Relaxed point defects in Mg5Te4Se (P3m1)

Each is one defect in a periodic cell, named by the atoms that it adds and removes. Nearby atoms may have rearranged, and its site needn't be the most stable one. Unless it was free, the lattice is the bulk crystal's, which may come from another functional.

P in place of one Se atom (Mg40PSe7Te32, atomic moments summing to 0.5 μB), relaxed in r2SCAN+rVV10:
80
Lattice="8.9805 0 0 4.4902 7.7773 0 0 0 36.4915" pbc="T T T"
Mg 4.534 0.021 0.034
Mg 2.297 3.914 0.038
Se 4.56 2.625 0.648
Se 9.029 2.616 0.638
Se 11.29 6.521 0.643
Se 6.781 6.5 0.666
Mg 4.563 2.604 3.217
Mg 9.024 2.6 3.202
Mg 6.763 6.475 3.241
Mg 11.285 6.518 3.211
Te 2.297 3.907 4.106
Te 0.044 0.03 4.242
Te 4.525 0.003 4.154
Te 6.801 3.88 4.256
Mg 11.229 3.897 6.907
Mg 4.537 0.029 6.952
Mg 0.058 0.06 7.075
Mg 6.811 3.918 7.093
P 9.057 2.642 7.524
Se 4.523 2.621 7.574
Se 6.795 6.523 7.61
Se 11.264 6.505 7.57
Mg 4.377 2.545 10.11
Mg 8.742 2.457 10.069
Mg 11.131 6.4 10.107
Mg 6.702 6.464 10.146
Te 11.032 3.771 11.01
Te 6.599 3.861 11.112
Te 8.929 7.743 11.136
Te 13.377 7.674 11.11
Mg 11.134 3.848 13.83
Mg 6.675 3.867 13.901
Mg 13.415 7.749 13.899
Mg 8.942 7.766 13.919
Te 4.411 2.596 14.852
Te 8.92 2.567 14.865
Te 11.18 6.43 14.853
Te 6.692 6.465 14.865
Mg 4.432 2.571 17.653
Mg 8.927 2.559 17.66
Mg 11.177 6.44 17.654
Mg 6.685 6.451 17.658
Te 6.68 3.856 18.631
Te 11.166 3.852 18.638
Te 8.931 7.748 18.619
Te 13.416 7.741 18.632
Mg 4.484 0.005 21.417
Mg 8.976 0.006 21.427
Mg 6.729 3.897 21.427
Mg 11.216 3.891 21.431
Te 4.49 2.599 22.39
Te 8.974 2.602 22.4
Te 6.735 6.493 22.397
Te 11.224 6.49 22.389
Mg 4.486 2.589 25.187
Mg 8.974 2.589 25.198
Mg 6.731 6.478 25.197
Mg 11.221 6.479 25.186
Te 6.726 3.882 26.167
Te 11.22 3.885 26.158
Te 8.976 7.773 26.161
Te 13.462 7.77 26.166
Mg 0.027 0.021 28.967
Mg 4.526 0.025 28.959
Mg 2.278 3.914 28.958
Mg 6.762 3.909 28.967
Te 4.52 2.618 29.94
Te 9.017 2.62 29.927
Te 6.773 6.509 29.923
Te 11.258 6.505 29.942
Mg 4.493 2.59 32.743
Mg 8.998 2.595 32.729
Mg 6.753 6.485 32.722
Mg 11.229 6.478 32.745
Te 2.251 3.886 33.717
Te 6.742 3.888 33.68
Te 4.5 7.774 33.682
Te 8.984 7.774 33.716
Mg 0.052 0.023 36.485
Mg 6.786 3.912 36.481

P in place of one Se atom (Mg40PSe7Te32, charge +1), relaxed in r2SCAN+rVV10:
80
Lattice="8.9805 0 0 4.4902 7.7773 0 0 0 36.4915" pbc="T T T"
Se 4.639 2.683 0.617
Se 9.107 2.667 0.601
Se 6.844 6.545 0.627
Se 11.376 6.569 0.616
Mg 9.133 2.673 3.137
Mg 4.672 2.684 3.162
Mg 6.828 6.525 3.173
Mg 11.402 6.582 3.162
Te 4.607 0.06 4.05
Te 2.401 3.971 4.107
Te 0.147 0.119 4.24
Te 6.92 3.943 4.242
Mg 4.678 0.117 6.783
Mg 2.472 4.025 6.856
Mg 0.275 0.152 7.01
Mg 7.005 4.06 7.012
Se 4.743 2.676 7.481
Se 11.411 6.668 7.48
Se 6.956 6.615 7.646
P 9.27 2.765 7.821
Mg 4.174 2.409 9.917
Mg 10.896 6.298 9.918
Mg 8.079 2.057 9.997
Te 10.515 3.474 10.01
Mg 6.587 6.387 10.141
Te 13.149 7.386 11.145
Te 8.804 7.684 11.138
Te 6.259 3.789 11.151
Mg 6.625 3.836 13.924
Mg 8.842 7.709 13.924
Mg 13.379 7.702 13.915
Te 8.921 2.555 14.782
Te 6.629 6.415 14.878
Te 4.493 2.469 14.997
Te 11.115 6.578 14.998
Mg 11.205 3.897 15.418
Mg 8.783 2.472 17.617
Mg 6.636 6.411 17.681
Mg 4.517 2.46 17.802
Mg 11.132 6.575 17.805
Te 11.122 3.831 18.437
Te 6.678 3.854 18.714
Te 8.832 7.686 18.749
Te 13.427 7.734 18.708
Mg 11.189 3.876 21.398
Mg 0.005 0 21.525
Mg 6.735 3.895 21.53
Mg 8.938 7.761 21.556
Te 4.454 2.614 22.362
Te 8.99 2.6 22.419
Te 11.219 6.454 22.358
Te 6.712 6.47 22.486
Mg 4.456 2.588 25.195
Mg 8.978 2.583 25.244
Mg 11.206 6.452 25.192
Mg 6.708 6.458 25.295
Te 8.973 7.771 26.134
Te 6.707 3.845 26.162
Te 11.211 3.879 26.171
Te 13.426 7.762 26.164
Mg 4.521 0.022 28.941
Mg 8.99 0.019 28.972
Mg 2.276 3.914 28.978
Mg 6.751 3.896 28.971
Te 4.514 2.604 29.922
Te 9.012 2.618 29.903
Te 6.767 6.506 29.882
Te 11.244 6.507 29.926
Mg 4.523 2.6 32.718
Mg 9.027 2.615 32.695
Mg 6.784 6.505 32.68
Mg 11.25 6.501 32.72
Te 0.042 0.017 33.634
Te 6.775 3.91 33.635
Te 4.52 0.014 33.702
Te 2.283 3.906 33.68
Mg 0.127 0.072 36.408
Mg 6.861 3.963 36.409
Mg 4.608 0.07 36.487
Mg 2.377 3.966 36.46

P in place of one Se atom (Mg90PSe17Te72, charge -1), relaxed in r2SCAN+rVV10:
180
Lattice="13.4707 0 0 6.7354 11.666 0 0 0 36.4915" pbc="T T T"
Mg 13.473 0.007 0.006
Mg 2.245 3.89 0.007
Mg 11.231 3.89 0.006
Se 4.5 2.593 0.589
Se 8.979 2.592 0.59
Se 13.474 2.597 0.611
Se 6.74 6.486 0.599
Se 11.23 6.492 0.59
Se 15.72 6.492 0.589
Se 8.991 10.372 0.59
Se 13.474 10.374 0.599
Se 17.959 10.372 0.59
Mg 4.479 2.59 3.165
Mg 8.976 2.589 3.166
Mg 13.462 2.587 3.201
Mg 6.728 6.477 3.175
Mg 11.217 6.47 3.166
Mg 15.709 6.471 3.165
Mg 8.968 10.367 3.165
Mg 13.462 10.363 3.174
Mg 17.957 10.367 3.166
Te 2.251 3.891 4.108
Te 6.727 3.882 4.131
Te 11.202 3.89 4.109
Te 8.974 7.773 4.131
Te 13.463 7.77 4.132
Te 17.951 7.773 4.131
Te 6.727 11.645 4.109
Te 11.218 11.66 4.132
Te 15.707 11.66 4.133
Mg 4.475 0.011 6.946
Mg 8.993 0.01 6.947
Mg 6.736 3.882 6.942
Mg 8.993 7.788 6.944
Mg 13.47 7.762 6.947
Mg 17.952 7.787 6.942
Mg 13.469 0.162 6.96
Mg 11.36 3.812 6.96
Mg 15.584 3.815 6.959
P 13.474 2.6 7.522
Se 4.495 2.603 7.551
Se 8.98 2.602 7.553
Se 6.738 6.487 7.562
Se 11.221 6.482 7.554
Se 15.724 6.484 7.551
Se 8.975 10.372 7.553
Se 13.471 10.373 7.557
Se 17.967 10.371 7.553
Mg 13.458 2.585 9.955
Mg 4.457 2.594 10.102
Mg 8.984 2.593 10.104
Mg 11.213 6.449 10.104
Mg 15.702 6.449 10.102
Mg 6.723 6.473 10.121
Mg 8.947 10.374 10.104
Mg 13.456 10.36 10.112
Mg 17.965 10.372 10.104
Te 13.454 0.007 11.115
Te 6.721 3.875 11.095
Te 11.224 3.869 11.114
Te 15.69 3.872 11.114
Te 8.973 7.773 11.096
Te 13.457 7.764 11.095
Te 17.942 7.771 11.095
Te 11.209 11.659 11.095
Te 15.703 11.658 11.096
Mg 4.494 0.008 13.873
Mg 8.985 0.008 13.874
Mg 13.474 0.009 13.876
Mg 2.249 3.895 13.876
Mg 6.739 3.895 13.871
Mg 11.23 3.895 13.876
Mg 4.495 7.786 13.871
Mg 8.986 7.786 13.872
Mg 13.476 7.783 13.874
Te 4.498 2.599 14.866
Te 8.981 2.599 14.867
Te 13.475 2.601 14.876
Te 6.741 6.489 14.86
Te 11.231 6.492 14.865
Te 15.723 6.491 14.866
Te 8.987 10.376 14.866
Te 13.475 10.377 14.862
Te 17.962 10.375 14.866
Mg 4.478 2.582 17.643
Mg 8.967 2.582 17.644
Mg 13.458 2.581 17.647
Mg 6.723 6.47 17.641
Mg 11.212 6.471 17.642
Mg 15.704 6.471 17.643
Mg 8.968 10.359 17.643
Mg 13.458 10.359 17.643
Mg 17.947 10.359 17.643
Te 6.722 3.879 18.625
Te 11.212 3.879 18.626
Te 15.705 3.879 18.626
Te 8.967 7.767 18.625
Te 13.458 7.767 18.625
Te 17.949 7.767 18.625
Te 11.213 11.656 18.626
Te 15.702 11.656 18.626
Te 20.193 11.653 18.626
Mg 0.007 0.006 21.409
Mg 4.497 0.007 21.409
Mg 8.987 0.007 21.409
Mg 2.252 3.895 21.409
Mg 6.742 3.895 21.408
Mg 11.232 3.895 21.409
Mg 4.497 7.784 21.408
Mg 8.987 7.783 21.408
Mg 13.477 7.783 21.408
Te 4.497 2.599 22.384
Te 8.987 2.599 22.383
Te 13.478 2.599 22.384
Te 6.742 6.487 22.383
Te 11.232 6.488 22.383
Te 15.723 6.488 22.383
Te 8.988 10.375 22.383
Te 13.477 10.376 22.382
Te 17.967 10.376 22.383
Mg 4.484 2.587 25.174
Mg 8.974 2.587 25.174
Mg 13.465 2.587 25.174
Mg 6.729 6.476 25.173
Mg 11.219 6.476 25.174
Mg 15.71 6.476 25.174
Mg 8.974 10.364 25.174
Mg 13.465 10.365 25.173
Mg 17.955 10.365 25.174
Te 6.73 3.884 26.143
Te 11.22 3.884 26.143
Te 15.71 3.884 26.143
Te 8.975 7.772 26.144
Te 13.465 7.773 26.142
Te 17.955 7.773 26.142
Te 11.22 11.661 26.143
Te 15.71 11.662 26.142
Te 20.201 11.661 26.143
Mg 0.006 0.008 28.944
Mg 4.496 0.007 28.944
Mg 8.987 0.007 28.943
Mg 2.251 3.896 28.944
Mg 6.741 3.895 28.944
Mg 11.232 3.896 28.944
Mg 4.496 7.785 28.943
Mg 8.987 7.785 28.944
Mg 13.477 7.784 28.944
Te 4.496 2.599 29.911
Te 8.987 2.599 29.91
Te 13.477 2.6 29.913
Te 6.741 6.488 29.909
Te 11.232 6.488 29.911
Te 15.722 6.488 29.911
Te 8.986 10.377 29.911
Te 13.477 10.377 29.909
Te 17.967 10.377 29.91
Mg 4.482 2.589 32.717
Mg 8.978 2.589 32.717
Mg 13.465 2.587 32.721
Mg 6.731 6.477 32.714
Mg 11.22 6.473 32.717
Mg 15.711 6.473 32.718
Mg 8.973 10.366 32.717
Mg 13.466 10.365 32.715
Mg 17.959 10.366 32.717
Te 6.731 3.885 33.665
Te 11.222 3.883 33.676
Te 15.71 3.883 33.677
Te 4.486 7.773 33.665
Te 8.976 7.773 33.666
Te 13.466 7.773 33.665
Te 11.221 11.662 33.664
Te 15.711 11.661 33.665
Te 20.201 11.662 33.677
Mg 4.495 0.002 36.477
Mg 8.981 0.002 36.477
Mg 6.739 3.892 36.478
Mg 4.493 7.781 36.478
Mg 8.984 7.781 36.478
Mg 13.474 7.783 36.477
